Relaxed structures from a DFT study of these cases:
- H2 adsorbed on amorphous TiO2 with 4.1 OH per nm², carrying the product of O-H* + MoO2Cl2 → O-MoO2Cl* + HCl
- the reaction MoO2Cl* + H2 → MoHO2* + HCl on amorphous TiO2 with 4.1 OH per nm², carrying the product of O-H* + MoO2Cl2 → O-MoO2Cl* + HCl
- the reaction MoO2Cl* + H2 → MoHOCl(OH)* on amorphous TiO2 with 4.1 OH per nm², carrying the product of O-H* + MoO2Cl2 → O-MoO2Cl* + HCl

They can include metastable forms and reference structures, such as a clean host or a free molecule. Learned potentials proposed many of the starting structures, and made any amorphous part.

A slab (ClH5MoO77Ti36), relaxed in r2SCAN+rVV10 with the first 47 atoms held:
120
Lattice="13 0 0 -6.5 11.2583 0 0 0 30" pbc="T T F"
O 7.145 3.862 6
O -3.152 5.491 6.403
O 4.19 3.112 6.476
O 3.922 0.177 6.751
Ti 8.773 4.061 6.781
O -2.293 8.465 6.923
O 9.6 2.466 7.042
Ti 5.65 3.967 7.07
Ti -2.344 6.75 7.476
Ti 3.905 1.723 7.724
O 5.365 5.664 7.66
Ti -2.189 10.043 7.885
O -0.652 6.258 7.987
Ti 9.406 1.253 8.396
O 8.118 4.448 8.43
O 4.618 8.38 8.356
O 4.009 11.092 8.418
O 5.609 2.754 8.466
O 7.615 0.843 8.588
O 2.293 1.978 8.579
O -0.467 9.516 8.633
O -3.709 9.711 8.83
Ti 5.281 6.845 9.042
O 4.681 0.531 9.054
O -3.212 6.684 9.059
O 7.301 7.459 9.077
O 1.489 4.777 9.332
O 6.505 10.214 9.358
Ti 4.756 9.804 9.48
Ti 6.247 1.338 9.596
Ti 8.244 5.801 9.605
Ti 0.102 5.889 9.558
Ti -5.104 9.102 9.731
O 9.808 2.031 9.946
O 3.756 6.204 9.909
Ti 1.299 1.832 10.098
Ti 0.307 9.35 10.187
O 2.165 9.78 10.227
O -0.526 1.768 10.281
O 6.402 5.481 10.282
O 0.693 7.411 10.531
Ti 2.87 4.807 10.566
O -1.097 5.112 10.661
O 4.293 3.589 10.766
O 5.373 8.192 10.752
O -0.17 11.157 10.923
O 1.778 0.325 10.963
O 6.785 2.576 11.082
Ti 10.99 1.425 11.196
O 8.906 5.041 11.155
O 1.798 3.084 11.33
O -1.361 8.971 11.319
O 4.392 10.729 11.263
Ti 5.801 4.262 11.448
O -4.419 8.751 11.432
Ti -2.448 4.946 11.832
Ti 2.675 10.118 11.95
O 10.701 3.065 12.149
O 1.988 5.478 12.107
O 8.794 0.724 12.169
Ti 1.525 7.271 12.306
Ti -2.864 8.594 12.299
O 4.692 5.616 12.366
Ti 5.074 7.529 12.369
O 3.14 8.152 12.375
O 0.951 9.377 12.426
O -2.465 6.774 12.517
Ti 2.187 0.121 12.735
Ti 7.476 1.837 12.675
Ti -0.72 10.398 12.674
O -2.681 10.562 12.77
O 6.804 7.021 12.998
O 11.923 1.197 13.076
Ti 1.874 3.455 13.204
O 6.306 3.917 13.329
O 5.489 9.035 13.439
O 6.281 0.743 13.472
O 2.259 1.693 13.539
O -5.551 10.394 13.646
O -2.223 4.773 13.801
O 0.602 6.966 13.826
Ti -1.453 3.017 13.881
Ti 5.456 10.845 13.932
O 0.272 3.593 13.967
O -3.76 8.213 14.039
Ti 7.323 8.402 14.003
O 8.364 2.634 14.132
O -1.039 9.206 14.121
O 3.519 10.53 14.053
O 3.234 4.088 14.25
Ti 4.76 4.998 14.195
Ti -2.99 6.447 14.367
O 4.388 6.752 14.661
O 8.475 5.676 14.909
H 7.129 0.407 15.021
Ti 7.453 4.191 15.029
Ti -0.06 8.056 15.103
O 10.783 2.401 15.36
O 1.405 9.041 15.502
O 7.889 0.42 15.631
O -1.728 6.918 15.599
O 5.864 4.712 15.684
O 6.743 8.166 15.692
Ti 2.795 10.162 15.688
O 5.803 11.161 15.683
Ti 9.059 1.954 15.821
Ti 5.04 7.599 16.153
H 6.314 10.494 16.164
O 8.169 3.308 16.523
O 4.005 9.035 16.471
O 9.849 0.437 16.877
H 10.818 0.458 16.932
O -0.065 7.564 17.071
O -1.779 4.703 17.255
H 5.376 5.697 17.591
Mo -1.688 6.356 17.575
O 4.994 6.583 17.63
H 0.615 7.789 17.713
O -3.243 6.908 17.906
Cl -0.692 6.408 19.645

A slab (H6MoO77Ti36), relaxed in r2SCAN+rVV10 with the first 47 atoms held:
120
Lattice="13 0 0 -6.5 11.2583 0 0 0 30" pbc="T T F"
O 7.145 3.862 6
O -3.152 5.491 6.403
O 4.19 3.112 6.476
O 3.922 0.177 6.751
Ti 8.773 4.061 6.781
O -2.293 8.465 6.923
O 9.6 2.466 7.042
Ti 5.65 3.967 7.07
Ti -2.344 6.75 7.476
Ti 3.905 1.723 7.724
O 5.365 5.664 7.66
Ti -2.189 10.043 7.885
O -0.652 6.258 7.987
Ti 9.406 1.253 8.396
O 8.118 4.448 8.43
O 4.618 8.38 8.356
O 4.009 11.092 8.418
O 5.609 2.754 8.466
O 7.615 0.843 8.588
O 2.293 1.978 8.579
O -0.467 9.516 8.633
O -3.709 9.711 8.83
Ti 5.281 6.845 9.042
O 4.681 0.531 9.054
O -3.212 6.684 9.059
O 7.301 7.459 9.077
O 1.489 4.777 9.332
O 6.505 10.214 9.358
Ti 4.756 9.804 9.48
Ti 6.247 1.338 9.596
Ti 8.244 5.801 9.605
Ti 0.102 5.889 9.558
Ti -5.104 9.102 9.731
O 9.808 2.031 9.946
O 3.756 6.204 9.909
Ti 1.299 1.832 10.098
Ti 0.307 9.35 10.187
O 2.165 9.78 10.227
O -0.526 1.768 10.281
O 6.402 5.481 10.282
O 0.693 7.411 10.531
Ti 2.87 4.807 10.566
O -1.097 5.112 10.661
O 4.293 3.589 10.766
O 5.373 8.192 10.752
O -0.17 11.157 10.923
O 1.778 0.325 10.963
O 6.784 2.576 11.084
Ti 10.99 1.425 11.196
O 8.904 5.04 11.155
O 1.797 3.084 11.33
O -1.362 8.973 11.316
O 4.391 10.73 11.263
Ti 5.802 4.262 11.448
O -4.42 8.753 11.433
Ti -2.449 4.947 11.831
Ti 2.675 10.119 11.949
O 10.7 3.066 12.148
O 1.988 5.478 12.107
O 8.794 0.724 12.17
Ti 1.526 7.271 12.304
Ti -2.863 8.596 12.299
O 4.691 5.617 12.365
Ti 5.072 7.529 12.368
O 3.14 8.152 12.373
O 0.951 9.374 12.426
O -2.467 6.776 12.512
Ti 2.187 0.122 12.735
Ti 7.475 1.835 12.677
Ti -0.719 10.391 12.679
O -2.682 10.565 12.769
O 6.803 7.02 13
O 11.924 1.199 13.077
Ti 1.873 3.456 13.204
O 6.304 3.919 13.33
O 5.487 9.036 13.439
O 6.283 0.738 13.476
O 2.255 1.694 13.539
O -5.553 10.395 13.646
O -2.226 4.775 13.799
O 0.604 6.96 13.826
Ti -1.453 3.019 13.879
Ti 5.456 10.847 13.932
O 0.271 3.599 13.967
O -3.764 8.214 14.037
Ti 7.319 8.404 14.003
O 8.359 2.634 14.134
O -1.048 9.19 14.111
O 3.518 10.532 14.054
O 3.234 4.088 14.249
Ti 4.758 4.999 14.193
Ti -2.995 6.45 14.362
O 4.385 6.753 14.659
O 8.478 5.678 14.922
H 7.13 0.411 15.023
Ti 7.451 4.193 15.031
Ti -0.055 8.047 15.103
O 10.779 2.403 15.356
O 1.395 9.052 15.49
O 7.889 0.425 15.635
O -1.748 6.914 15.611
O 5.863 4.716 15.684
O 6.739 8.166 15.693
Ti 2.793 10.168 15.686
O 5.801 11.161 15.684
Ti 9.059 1.959 15.826
Ti 5.034 7.6 16.152
H 6.319 10.5 16.166
O 8.165 3.313 16.525
O 3.993 9.032 16.471
O 9.849 0.44 16.877
H 10.819 0.463 16.934
O -0.006 7.485 17.043
O -1.692 4.57 17.378
Mo -1.63 6.253 17.538
H 5.368 5.694 17.583
O 4.982 6.58 17.625
H 0.711 7.684 17.649
O -3.032 6.829 18.277
H -0.617 6.291 18.922
